Relaxed structures: I4/m Nb5Se4(110) on Fm-3m TaN(100)

4 cells of Nb5Se4(110) on 10 of TaN(100), with [001] along [01-3]; the film is strained by +0.7% and −0.9% in the plane and +0.1% along its normal. The learned potential PET-MAD placed the film on the substrate, for up to three pairs of terminations. DFT then relaxed up to 6 Å on each side of the interface, with the rest of the substrate held and the rest of the film rigid, and the same atoms of each slab alone.

The interface (60 N, 40 Nb, 32 Se and 60 Ta atoms), relaxed in r2SCAN+rVV10:
192
Lattice="3.1032 6.2063 0 -12.4126 6.2063 0 0 0 40.32" pbc="T T F"
N -3.381 3.003 7.386
N -0.277 3.003 7.386
N -9.587 6.106 7.386
N -6.484 6.106 7.386
N -3.381 6.106 7.386
N -0.277 6.106 7.386
N 2.826 6.106 7.386
N -9.587 9.209 7.386
N -6.484 9.209 7.386
N -3.381 9.209 7.386
Ta -1.831 1.448 7.748
Ta -8.037 4.551 7.748
Ta -4.934 4.551 7.748
Ta -1.831 4.551 7.748
Ta 1.273 4.551 7.748
Ta -11.14 7.654 7.748
Ta -8.037 7.654 7.748
Ta -4.934 7.654 7.748
Ta -1.831 7.654 7.748
Ta -8.037 10.757 7.748
Ta -3.341 3.025 9.673
Ta -0.238 3.025 9.673
Ta -9.547 6.128 9.673
Ta -6.444 6.128 9.673
Ta -3.341 6.128 9.673
Ta -0.238 6.128 9.673
Ta 2.865 6.128 9.673
Ta -9.547 9.231 9.673
Ta -6.444 9.231 9.673
Ta -3.341 9.231 9.673
N -1.789 1.476 9.924
N -7.995 4.58 9.924
N -4.892 4.58 9.924
N -1.789 4.579 9.924
N 1.314 4.579 9.924
N -11.098 7.683 9.924
N -7.995 7.683 9.924
N -4.892 7.683 9.924
N -1.789 7.683 9.924
N -7.995 10.786 9.924
N -3.404 3.011 11.928
N -0.301 3.011 11.928
N -9.61 6.114 11.928
N -6.507 6.114 11.928
N -3.404 6.114 11.928
N -0.301 6.114 11.928
N 2.802 6.114 11.928
N -9.61 9.217 11.928
N -6.507 9.217 11.928
N -3.404 9.217 11.928
Ta -1.844 1.462 12.139
Ta -8.05 4.565 12.139
Ta -4.947 4.565 12.139
Ta -1.844 4.565 12.139
Ta 1.259 4.565 12.139
Ta -11.154 7.668 12.139
Ta -8.05 7.668 12.139
Ta -4.947 7.668 12.139
Ta -1.844 7.668 12.139
Ta -8.05 10.771 12.139
Ta -6.15 3.109 14.112
Ta -3.018 3.105 14.098
Ta 0.067 3.076 14.113
Ta -12.344 6.211 14.103
Ta -9.258 6.192 14.107
Ta -6.113 6.198 14.099
Ta -3.037 6.172 14.11
Ta 0.093 6.172 14.107
Ta -9.27 9.281 14.123
Ta -6.144 9.285 14.13
N -1.494 7.743 14.301
N -1.517 1.536 14.442
N -7.701 4.649 14.387
N -4.603 4.624 14.437
N -1.477 4.634 14.424
N 1.6 4.637 14.433
N -7.708 7.728 14.396
N -4.596 7.746 14.442
N -7.728 10.828 14.375
N -10.829 7.738 14.477
N -0.041 0.034 16.333
N -9.446 6.1 16.318
N -3.101 6.169 16.32
N -3.134 3.007 16.384
N -6.174 6.156 16.413
Ta -1.608 7.701 16.43
N -9.274 9.161 16.435
N -6.27 9.267 16.443
N -6.183 3.122 16.459
N 0.048 3.074 16.475
N -0.02 6.139 16.5
Ta -7.973 10.871 16.542
Ta -1.638 4.59 16.621
Ta 1.617 4.602 16.629
Ta -7.823 4.705 16.562
Ta -7.814 7.546 16.581
Ta -4.641 7.705 16.626
Ta -1.538 1.5 16.671
Ta -4.642 4.655 16.659
Ta -10.832 7.688 16.709
N -1.525 7.768 18.475
Ta -3.056 3.266 18.602
Ta -9.18 6.109 18.556
Ta -6.055 6.141 18.641
Ta -3.134 6.164 18.641
Ta -6.108 9.067 18.565
N -7.642 10.784 18.598
Ta 0.047 0.208 18.747
Ta -0.115 3.141 18.699
Ta 0.157 6.318 18.667
N -7.722 7.707 18.747
Ta -3.278 9.042 18.71
Ta -9.364 9.506 18.652
N -7.706 4.542 18.753
N -1.435 4.8 18.817
N -4.749 4.489 18.934
N 1.517 4.743 18.86
N -1.585 1.682 18.97
N -10.769 7.866 18.957
N -4.703 7.612 19.437
Se -9.684 5.967 21.152
Se -1.062 7.435 21.206
Nb -11.109 8.187 21.151
Se -2.891 4.577 21.345
Nb -3.693 7.188 21.322
Se -8.515 9.195 21.317
Nb -5.36 3.638 21.401
Nb -9.221 11.768 21.55
Se -6.281 6.204 21.939
Se 0.686 4.594 21.992
Se -1.014 1.621 22.148
Se -4.809 9.416 22.102
Nb -1.423 5.789 23.227
Nb -8.523 7.191 23.155
Nb -6.93 10.53 23.167
Nb -3.126 2.597 23.261
Nb -4.261 5.222 23.634
Nb -11.28 6.773 23.736
Nb -2.726 8.316 23.719
Nb -9.747 9.825 23.661
Nb -0.063 3.136 24.142
Nb -7.011 4.72 24.093
Nb -5.501 7.692 24.087
Nb 1.465 6.155 24.16
Se -2.202 4.163 25.228
Se -7.634 8.818 25.153
Se -9.157 5.692 25.258
Se -0.629 7.245 25.302
Nb -4.667 3.451 25.927
Nb -3.115 6.555 25.927
Nb -10.098 8.106 25.927
Nb -8.546 11.209 25.927
Se -0.284 1.266 26.055
Se 1.267 4.37 26.055
Se -5.715 5.921 26.055
Se -4.163 9.024 26.055
Se -3.684 2.952 28.292
Se -2.132 6.056 28.292
Se -9.114 7.607 28.292
Se -7.563 10.71 28.292
Nb -4.731 5.418 28.424
Nb -11.713 6.969 28.424
Nb -3.179 8.521 28.424
Nb -10.161 10.072 28.424
Se -0.232 3.168 29.049
Se -7.214 4.72 29.049
Se 1.319 6.271 29.049
Se -5.663 7.823 29.049
Nb -2.325 4.212 30.227
Nb -9.307 5.764 30.227
Nb -0.773 7.315 30.227
Nb -7.756 8.867 30.227
Nb -5.132 3.681 30.628
Nb -3.58 6.784 30.628
Nb -10.562 8.336 30.628
Nb -9.011 11.439 30.628
Nb -0.92 1.571 31.092
Nb 0.631 4.675 31.092
Nb -6.351 6.226 31.092
Nb -4.799 9.329 31.092
Se -2.955 2.586 32.321
Se -1.404 5.689 32.321
Se -8.386 7.241 32.321
Se -6.834 10.344 32.321
Nb -3.911 5.008 32.614
Nb -10.893 6.559 32.614
Nb -2.359 8.111 32.614
Nb -9.342 9.662 32.614
Se 0.53 2.784 33.045
Se -6.452 4.335 33.045
Se 2.082 5.887 33.045
Se -4.9 7.439 33.045

The slab of Fm-3m TaN(100) alone (60 N and 60 Ta atoms), relaxed in r2SCAN+rVV10:
120
Lattice="3.1032 6.2063 0 -12.4126 6.2063 0 0 0 25.6" pbc="T T F"
N -3.381 3.003 7.029
N -0.277 3.003 7.029
N -9.587 6.106 7.029
N -6.484 6.106 7.029
N -3.381 6.106 7.029
N -0.277 6.106 7.029
N 2.826 6.106 7.029
N -9.587 9.209 7.029
N -6.484 9.209 7.029
N -3.381 9.209 7.029
Ta -1.831 1.448 7.39
Ta -8.037 4.551 7.39
Ta -4.934 4.551 7.39
Ta -1.831 4.551 7.39
Ta 1.273 4.551 7.39
Ta -11.14 7.654 7.39
Ta -8.037 7.654 7.39
Ta -4.934 7.654 7.39
Ta -1.831 7.654 7.39
Ta -8.037 10.757 7.39
Ta -3.341 3.025 9.315
Ta -0.238 3.025 9.315
Ta -9.547 6.128 9.315
Ta -6.444 6.128 9.315
Ta -3.341 6.128 9.315
Ta -0.238 6.128 9.315
Ta 2.865 6.128 9.315
Ta -9.547 9.231 9.315
Ta -6.444 9.231 9.315
Ta -3.341 9.231 9.315
N -1.789 1.476 9.566
N -7.995 4.58 9.566
N -4.892 4.58 9.566
N -1.789 4.579 9.566
N 1.314 4.579 9.566
N -11.098 7.683 9.566
N -7.995 7.683 9.566
N -4.892 7.683 9.566
N -1.789 7.683 9.566
N -7.995 10.786 9.566
N -3.404 3.011 11.57
N -0.301 3.011 11.57
N -9.61 6.114 11.57
N -6.507 6.114 11.57
N -3.404 6.114 11.57
N -0.301 6.114 11.57
N 2.802 6.114 11.57
N -9.61 9.217 11.57
N -6.507 9.217 11.57
N -3.404 9.217 11.57
Ta -1.844 1.462 11.781
Ta -8.05 4.565 11.781
Ta -4.947 4.565 11.781
Ta -1.844 4.565 11.781
Ta 1.259 4.565 11.781
Ta -11.154 7.668 11.781
Ta -8.05 7.668 11.781
Ta -4.947 7.668 11.781
Ta -1.844 7.668 11.781
Ta -8.05 10.771 11.781
Ta -6.156 3.138 13.75
Ta -3.042 3.125 13.745
Ta 0.05 3.147 13.746
Ta -12.353 6.228 13.743
Ta -9.26 6.247 13.747
Ta -6.145 6.228 13.748
Ta -3.051 6.242 13.746
Ta -6.15 9.338 13.745
Ta 0.053 6.234 13.752
Ta -9.251 9.334 13.752
N -1.502 1.576 14.046
N -10.828 7.791 14.048
N -7.722 4.687 14.052
N -4.605 4.677 14.051
N -1.517 4.685 14.055
N 1.596 4.681 14.059
N -7.709 7.781 14.055
N -4.615 7.786 14.053
N -1.512 7.787 14.055
N -7.712 10.888 14.053
N -3.138 3.05 16.018
N -0.042 3.118 16.019
N -9.357 6.222 16.02
N -6.239 6.157 16.025
N -3.149 6.21 16.018
N -0.047 6.194 16.032
N 3.057 6.168 16.009
N -9.352 9.274 16.034
N -6.255 9.298 16.015
N -3.156 9.313 16.026
Ta -1.564 1.536 16.242
Ta -7.834 4.649 16.25
Ta -4.664 4.631 16.246
Ta -1.629 4.635 16.248
Ta -10.95 7.735 16.244
Ta -4.717 7.744 16.245
Ta -7.796 10.856 16.246
Ta 1.516 4.648 16.257
Ta -7.775 7.737 16.252
Ta -1.611 7.755 16.254
Ta -0.004 0.008 18.181
Ta -6.187 3.12 18.181
Ta -3.107 3.128 18.182
Ta 0.033 3.153 18.181
Ta -9.275 6.233 18.181
Ta -6.211 6.231 18.183
Ta -3.075 6.24 18.184
Ta 0.004 6.214 18.183
Ta -9.302 9.337 18.184
Ta -6.198 9.331 18.184
N -1.543 1.58 18.548
N -7.745 4.663 18.579
N -4.652 4.688 18.568
N -1.554 4.664 18.578
N 1.563 4.68 18.608
N -10.858 7.768 18.553
N -7.755 7.789 18.592
N -4.648 7.773 18.567
N -1.535 7.776 18.594
N -7.745 10.888 18.569

The strained slab of I4/m Nb5Se4(110) alone (40 Nb and 32 Se atoms), relaxed in r2SCAN+rVV10:
72
Lattice="3.1032 6.2063 0 -12.4126 6.2063 0 0 0 25.6" pbc="T T F"
Se -10.135 6.182 6.674
Se -8.75 9.343 7.016
Se -3.332 4.713 7.152
Se -1.697 7.757 7.152
Nb -11.191 8.441 7.476
Nb -9.479 11.851 7.473
Nb -5.869 3.93 7.6
Nb -4.26 7.209 7.575
Se -5.324 9.581 7.684
Se 0.353 4.802 7.815
Se -6.787 6.423 7.814
Se -1.297 1.747 7.919
Nb -8.999 7.321 8.895
Nb -7.307 10.777 8.903
Nb -3.356 2.788 9.101
Nb -1.769 5.852 9.1
Nb -10.041 9.991 9.473
Nb -4.565 5.332 9.569
Nb -11.642 6.924 9.624
Nb -2.968 8.387 9.599
Nb -7.36 4.71 9.849
Nb 1.123 6.289 9.948
Nb -5.717 7.905 9.859
Nb -0.389 3.301 9.951
Se -7.961 8.963 10.871
Se -2.49 4.287 11.13
Se -9.481 5.837 11.053
Se -0.912 7.372 11.146
Nb -4.981 3.588 11.777
Nb -3.429 6.691 11.777
Nb -10.411 8.243 11.777
Nb -8.859 11.346 11.777
Se -0.598 1.403 11.905
Se 0.954 4.506 11.905
Se -6.028 6.058 11.905
Se -4.477 9.161 11.905
Se -3.997 3.089 14.142
Se -2.446 6.192 14.142
Se -9.428 7.744 14.142
Se -7.876 10.847 14.142
Nb 0.386 0.9 14.274
Nb 1.938 4.003 14.274
Nb -5.044 5.554 14.274
Nb -3.493 8.658 14.274
Se -0.546 3.305 14.899
Se -7.528 4.857 14.899
Se 1.006 6.408 14.899
Se -5.976 7.96 14.899
Nb -2.639 4.349 16.077
Nb -9.621 5.901 16.077
Nb -1.087 7.452 16.077
Nb -8.069 9.004 16.077
Nb -5.445 3.818 16.478
Nb -3.894 6.921 16.478
Nb -10.876 8.472 16.478
Nb -9.324 11.575 16.478
Nb -1.234 1.708 16.941
Nb 0.318 4.811 16.941
Nb -6.665 6.363 16.941
Nb -5.113 9.466 16.941
Se -3.269 2.723 18.17
Se -1.717 5.826 18.17
Se -8.7 7.378 18.17
Se -7.148 10.481 18.17
Nb -4.225 5.144 18.464
Nb -11.207 6.696 18.464
Nb -2.673 8.247 18.464
Nb -9.655 9.799 18.464
Se 0.217 2.921 18.895
Se -6.765 4.472 18.895
Se 1.768 6.024 18.895
Se -5.214 7.575 18.895
